Relaxed surfaces of CaBi2 (Cmcm)

Miller indices refer to the conventional cell with roughly a = 4.7 Å, b = 17.1 Å, c = 4.6 Å. A slab's termination, or an adsorbate's site, needn't be the most stable one. Unless it was free, the lattice is the bulk crystal's, which may come from another functional.

A (010) slab (8 Bi and 4 Ca atoms), relaxed in r2SCAN+rVV10:
12
Lattice="4.5032 0 0 0 4.7339 0 0 0 30.0116" pbc="T T F"
Bi 3.366 4.727 7.361
Ca 1.115 2.375 7.778
Bi 3.364 4.605 10.34
Bi 1.115 2.427 10.974
Ca 1.112 0.075 13.318
Bi 3.364 2.444 13.903
Bi 1.113 2.431 16.153
Ca 3.364 0.06 16.738
Bi 3.369 2.41 19.082
Bi 1.113 4.587 19.716
Ca 3.371 2.358 22.279
Bi 1.119 4.711 22.696

A (021) slab (16 Bi and 8 Ca atoms), relaxed in r2SCAN+rVV10:
24
Lattice="4.7339 0 0 2.3669 9.7056 0 0 0 30.0045" pbc="T T F"
Bi 4.733 6.34 7.568
Bi 4.732 2.1 8.069
Ca 2.366 8.459 8.603
Ca 2.366 4.504 9.117
Bi 2.366 1.058 9.796
Bi 4.733 6.892 10.493
Bi 4.733 3.916 11.476
Bi 4.734 0.108 12.09
Ca 2.367 6.482 12.812
Ca 2.366 2.376 13.213
Bi 4.734 8.763 13.878
Bi 4.733 4.911 14.465
Bi 4.734 1.964 15.539
Bi 2.367 7.817 16.127
Ca 2.368 4.499 16.792
Ca 2.367 0.393 17.193
Bi 4.733 6.767 17.915
Bi 4.734 2.959 18.529
Bi 2.368 9.689 19.511
Bi 2.368 5.817 20.209
Ca 2.368 2.371 20.887
Ca 4.735 8.121 21.401
Bi 4.736 4.775 21.935
Bi 4.735 0.535 22.437

A (131) slab (20 Bi and 10 Ca atoms), relaxed in r2SCAN+rVV10:
30
Lattice="6.5336 0 0 1.3888 9.8931 0 0 0 26.6897" pbc="T T F"
Bi 4.371 6.912 7.281
Bi 4.492 0.573 7.556
Ca 5.854 3.912 7.705
Bi 1.036 0.943 7.803
Bi 2.598 4.485 7.807
Ca 1.135 7.627 7.849
Ca 2.817 2.351 10.341
Bi 1.138 5.563 10.423
Bi 5.863 9.341 10.442
Bi 2.652 9.122 10.453
Ca 4.382 6.175 10.551
Bi 6.088 2.883 10.726
Ca 6.255 0.72 13.16
Bi 4.515 4.004 13.203
Bi 6.05 7.469 13.241
Bi 2.851 7.684 13.449
Bi 2.997 1.256 13.486
Ca 1.257 4.54 13.53
Bi 1.423 2.377 15.963
Ca 4.519 8.978 16.139
Bi 3.037 5.811 16.248
Bi 6.249 6.031 16.236
Ca 4.695 2.909 16.349
Bi 7.763 9.589 16.267
Ca 1.232 7.525 18.841
Bi 4.914 0.774 18.882
Bi 6.475 4.316 18.886
Ca 1.658 1.347 18.985
Bi 3.02 4.686 19.134
Bi 4.53 8.24 19.408

A (130) slab (16 Bi and 8 Ca atoms), relaxed in r2SCAN+rVV10:
24
Lattice="4.5032 0 0 0 11.1509 0 0 0 27.9753" pbc="T T F"
Bi 1.126 1.591 7.353
Bi 1.126 8.04 7.458
Ca 1.126 4.78 8.02
Ca 3.377 10.294 8.9
Bi 3.377 6.857 9.244
Bi 3.377 2.434 9.285
Bi 1.126 0.153 11.234
Bi 1.126 4.445 11.282
Ca 1.126 7.836 11.499
Ca 3.377 2.149 12.757
Bi 3.377 9.859 12.912
Bi 3.377 5.513 13.083
Bi 1.126 7.452 14.892
Bi 1.126 3.106 15.063
Ca 1.126 10.816 15.219
Ca 3.377 5.129 16.476
Bi 3.377 1.661 16.741
Bi 3.377 8.52 16.693
Bi 1.126 6.108 18.731
Bi 1.126 10.531 18.691
Ca 1.126 2.671 19.076
Ca 3.377 8.185 19.955
Bi 3.377 4.925 20.517
Bi 3.377 0.223 20.622

A (111) slab (40 Bi and 20 Ca atoms), relaxed in r2SCAN+rVV10:
60
Lattice="6.5336 0 0 3.1038 17.5022 0 0 0 31.1005" pbc="T T F"
Bi 5.125 11.381 7.554
Bi 2.264 12.427 7.757
Bi 4.458 8.422 8.081
Bi 5.631 0.25 8.381
Ca 7.778 9.376 8.615
Ca 2.361 0.777 8.908
Ca 3.694 14.702 9.645
Bi 7.018 15.332 9.553
Ca 5.846 5.955 9.685
Bi 2.536 6.285 9.748
Bi 5.071 2.755 10.162
Bi 5.638 12.048 10.512
Bi 2.303 11.723 10.721
Bi 1.534 3.28 10.794
Ca 4.317 9.075 11.55
Bi 7.597 8.254 11.721
Bi 5.845 17.122 11.867
Ca 6.004 0.267 11.986
Ca 7.411 14.038 12.714
Bi 4.138 14.71 12.896
Ca 2.705 5.391 13.013
Bi 5.987 5.783 12.958
Bi 6.018 11.098 13.811
Bi 4.539 2.647 13.882
Bi 1.279 2.419 14.065
Bi 2.86 11.338 14.16
Bi 4.52 7.806 14.794
Ca 7.771 8.485 15.033
Bi 9.395 16.61 15.069
Ca 6.119 17.203 15.137
Ca 4.497 13.544 15.963
Bi 7.755 14.137 16.031
Ca 6.275 4.759 16.067
Bi 2.992 5.438 16.307
Bi 4.652 1.907 16.941
Bi 6.233 10.826 17.035
Bi 2.973 10.597 17.218
Bi 1.494 2.146 17.29
Bi 1.525 7.461 18.143
Ca 4.807 7.853 18.088
Bi 6.478 16.037 18.204
Ca 3.205 16.709 18.386
Ca 8.042 12.977 19.115
Bi 4.771 13.625 19.234
Bi 6.449 4.991 19.38
Ca 3.195 4.169 19.55
Bi 5.978 9.964 20.307
Bi 5.209 1.522 20.38
Bi 1.874 1.197 20.589
Bi 2.441 10.49 20.938
Bi 4.976 6.959 21.352
Ca 1.666 7.29 21.416
Bi 3.598 15.415 21.547
Ca 6.922 16.045 21.455
Ca 5.151 12.468 22.193
Ca 6.267 3.869 22.486
Bi 8.414 12.994 22.719
Bi 3.054 4.822 23.02
Bi 5.248 0.818 23.344
Bi 2.387 1.863 23.546

A (150) slab (20 Bi and 10 Ca atoms), relaxed in r2SCAN+rVV10:
30
Lattice="4.5032 0 0 0 14.6281 0 0 0 27.9324" pbc="T T F"
Bi 1.126 10.026 7.44
Bi 3.377 1.318 7.818
Ca 1.126 6.706 8.525
Ca 3.377 12.41 8.552
Bi 1.126 3.278 8.656
Bi 3.377 9.007 9.324
Bi 1.126 14.285 10.061
Bi 3.377 5.125 10.617
Ca 3.377 1.829 11.136
Ca 1.126 10.549 11.248
Bi 1.126 7.067 11.74
Bi 3.377 12.893 11.893
Bi 1.126 3.287 13.116
Bi 3.377 8.977 13.413
Ca 1.126 14.24 13.906
Ca 3.377 5.601 14.027
Bi 1.126 10.864 14.52
Bi 3.377 1.926 14.816
Bi 1.126 6.947 16.039
Bi 3.377 12.773 16.193
Ca 3.377 9.292 16.685
Ca 1.126 3.384 16.796
Bi 1.126 0.087 17.315
Bi 3.377 5.556 17.871
Bi 1.126 10.833 18.608
Bi 3.377 1.935 19.277
Ca 1.126 7.431 19.38
Ca 3.377 13.135 19.408
Bi 1.126 3.895 20.114
Bi 3.377 9.815 20.493

A (041) slab (20 Bi and 10 Ca atoms), relaxed in r2SCAN+rVV10 with the first 14 atoms held:
30
Lattice="4.7339 0 0 2.3669 12.4513 0 0 0 31.262" pbc="T T F"
Ca 2.367 3.056 12.664
Bi 2.367 6.56 13.074
Bi 2.367 10.298 13.729
Bi 4.734 0.997 13.768
Bi 4.734 4.736 14.424
Ca 4.734 8.24 14.833
Ca 4.734 12.25 15.774
Bi 2.367 3.303 16.183
Bi 2.367 7.041 16.838
Bi 2.367 10.191 16.878
Bi 4.734 1.478 17.533
Ca 4.734 4.982 17.943
Ca 4.734 8.993 18.883
Bi 2.367 0.045 19.293
Bi 4.735 4.667 7.717
Ca 2.368 2.674 8.745
Ca 2.367 6.417 9.395
Bi 2.369 9.785 9.894
Bi 4.734 1.09 10.523
Bi 4.735 4.281 10.714
Bi 4.735 8.148 11.215
Ca 4.734 11.476 11.774
Bi 2.365 3.812 19.965
Bi 2.367 6.957 20.089
Bi 2.366 10.749 20.625
Ca 4.733 1.652 21.231
Ca 4.733 5.532 22.03
Bi 4.731 9.42 22.671
Bi 2.366 3.316 22.909
Bi 2.364 7.586 23.409

A (101) slab (28 Bi and 14 Ca atoms), relaxed in r2SCAN+rVV10:
42
Lattice="6.5336 0 0 0 17.1954 0 0 0 24.8082" pbc="T T F"
Bi 0.886 1.139 7.512
Bi 4.153 7.459 7.512
Bi 4.319 12.751 7.665
Bi 1.052 13.042 7.665
Ca 4.134 1.727 7.797
Ca 0.868 6.871 7.797
Bi 5.785 9.681 8.867
Bi 2.518 16.112 8.867
Bi 2.151 4.097 9.137
Bi 5.418 4.501 9.137
Ca 2.584 10.244 9.101
Ca 5.851 15.549 9.101
Bi 0.934 12.747 10.663
Bi 4.201 13.046 10.663
Ca 0.742 1.648 10.799
Ca 4.009 6.95 10.799
Bi 4.003 1 10.864
Bi 0.736 7.598 10.864
Bi 5.595 4.195 12.404
Bi 2.328 4.402 12.404
Bi 2.328 9.818 12.404
Ca 5.595 10.359 12.404
Ca 2.328 15.434 12.404
Bi 5.595 15.975 12.404
Bi 0.653 1 13.945
Bi 3.92 7.598 13.945
Ca 3.914 1.648 14.009
Ca 0.647 6.95 14.009
Bi 3.721 12.747 14.145
Bi 0.455 13.046 14.145
Bi 2.504 4.097 15.672
Bi 5.771 4.501 15.672
Ca 2.071 10.244 15.707
Ca 5.338 15.549 15.707
Bi 5.404 9.681 15.941
Bi 2.138 16.112 15.941
Ca 0.521 1.727 17.011
Ca 3.788 6.871 17.011
Bi 0.336 12.751 17.144
Bi 3.603 13.042 17.144
Bi 3.769 1.139 17.297
Bi 0.502 7.459 17.297
